Relaxed structures from a DFT study of these cases:
- an inhibitor layer of pyridine (bound by pyridine → pyridine*) on wurtzite CoO(0001) with 5.7 bridging OH per nm² (a model of cobalt's native oxide)
- a full inhibitor layer of pyridine (bound by pyridine → pyridine*) on wurtzite CoO(0001) with 5.7 bridging OH per nm² (a model of cobalt's native oxide)

They can include metastable forms and reference structures, such as a clean host or a free molecule. Learned potentials proposed many of the starting structures, and made any amorphous part.

A slab (C15Co48H31N3O56), relaxed in r2SCAN+rVV10 with the first 40 atoms held:
153
Lattice="12.7368 0 0 -6.3684 11.0304 0 0 0 27.5" pbc="T T F"
H 1.754 0.906 6
H 8.122 0.905 6.001
H 0.161 3.662 6
H 6.529 3.664 6.001
H -1.429 6.42 6.001
H 4.937 6.42 6
H -3.023 9.176 6.001
H 3.343 9.177 6.001
O 1.616 0.841 6.953
O 7.983 0.842 6.953
O 4.662 0.851 7.036
O 11.029 0.853 7.035
O 0.023 3.599 6.952
O 3.07 3.609 7.035
O 6.391 3.6 6.953
O 9.437 3.61 7.036
O -1.568 6.356 6.953
O 1.477 6.366 7.035
O 4.799 6.357 6.953
O 7.845 6.368 7.035
O -3.161 9.113 6.953
O -0.115 9.124 7.035
O 3.206 9.114 6.953
O 6.253 9.125 7.036
Co -0.131 1.685 7.573
Co 6.237 1.686 7.574
Co -1.722 4.443 7.574
Co 4.645 4.444 7.574
Co -3.314 7.199 7.574
Co 3.053 7.201 7.574
Co -4.906 9.958 7.574
Co 1.461 9.959 7.574
Co 3.227 1.888 7.74
Co 9.595 1.89 7.74
Co 1.635 4.645 7.739
Co 8.002 4.647 7.74
Co 0.044 7.403 7.741
Co 6.411 7.405 7.739
Co -1.549 10.16 7.74
Co 4.818 10.162 7.739
O 6.341 1.766 9.522
O -0.031 1.868 9.532
O 4.746 4.59 9.527
O -1.694 4.656 9.523
O 3.143 7.276 9.529
O -3.211 7.373 9.521
O 1.572 10.108 9.528
O -4.888 10.165 9.515
O 3.184 1.821 9.699
O 9.555 1.862 9.696
O 1.563 4.538 9.685
O 7.888 4.623 9.678
O 0.008 7.342 9.698
O 6.356 7.362 9.694
O -1.583 10.068 9.677
O 4.687 10.14 9.679
Co -3.276 9.226 10.097
Co 7.94 0.901 10.227
Co 1.528 0.954 10.245
Co 6.301 3.605 10.166
Co -0.129 3.709 10.182
Co 4.738 6.408 10.235
Co 3.11 9.112 10.19
Co 4.778 0.882 10.335
Co 3.193 3.678 10.341
Co 9.498 3.723 10.317
Co 1.582 6.384 10.345
Co -1.644 6.469 10.264
Co 7.972 6.471 10.342
Co 6.284 9.22 10.281
Co 11.158 0.956 10.354
Co 0.031 9.191 10.357
O -3.427 9.337 12.016
O 6.348 3.358 12.076
O -0.292 3.773 12.112
O 3.166 8.873 12.101
O 8.044 0.871 12.175
O 1.608 1.035 12.22
O 4.835 6.381 12.185
O -1.603 6.529 12.211
O 4.774 0.769 12.296
O 11.235 0.947 12.31
O 3.257 3.74 12.298
O 9.388 3.765 12.277
O 1.554 6.265 12.311
O 8.047 6.495 12.295
O 6.168 9.239 12.281
O 0.079 9.253 12.313
Co -5.001 10.245 12.506
Co 1.452 4.401 12.822
Co 4.958 4.536 12.825
Co 7.736 4.603 12.802
Co -3.159 7.572 12.848
Co -1.711 9.947 12.827
Co 1.776 10.061 12.84
Co 6.421 1.626 12.895
Co 9.555 1.903 12.907
Co 0.008 1.995 12.917
Co -1.771 4.73 12.891
Co 3.205 7.129 12.898
Co 6.357 7.379 12.926
Co 4.54 10.12 12.876
Co 3.277 1.848 12.957
Co 0.046 7.349 12.968
O 1.015 3.077 14.209
O 6.367 4.846 14.189
O -2.259 8.677 14.196
O 3.165 10.367 14.227
H 3.334 4.678 14.581
H 8.915 6.076 14.568
H 0.063 10.206 14.591
H 9.601 0.218 14.674
H 1.794 2.698 14.682
H 6.407 5.71 14.663
H -1.512 8.288 14.704
O 9.941 1.901 14.763
O 3.438 2.189 14.822
O 6.76 7.426 14.783
O 0.159 7.707 14.833
N 6.521 1.242 14.879
N -2.062 4.994 14.877
N 3.235 6.741 14.886
H 3.675 1.419 15.348
H 9.397 2.468 15.316
C 3.266 5.47 15.322
C -3.127 5.691 15.31
H 6.239 8.04 15.309
C 0.168 11.003 15.323
H 6.59 3.242 15.396
H -0.372 3.93 15.415
H 0.359 6.945 15.385
H 3.121 8.737 15.419
C 6.639 2.229 15.788
C -1.21 4.507 15.798
C 3.156 7.722 15.805
C -3.378 5.943 16.647
C 3.221 5.124 16.661
C 0.312 10.667 16.657
H 3.252 4.074 16.92
H 8.482 6.524 16.902
H 0.314 9.617 16.922
C 6.797 1.97 17.139
C -1.391 4.723 17.155
C 3.118 7.455 17.164
C 6.822 0.655 17.588
C -2.489 5.453 17.592
C 3.147 6.138 17.606
H 6.896 2.803 17.824
H -0.673 4.31 17.852
H 3.061 8.283 17.86
H 6.946 0.432 18.641
H -2.648 5.635 18.649
H 3.114 5.908 18.665
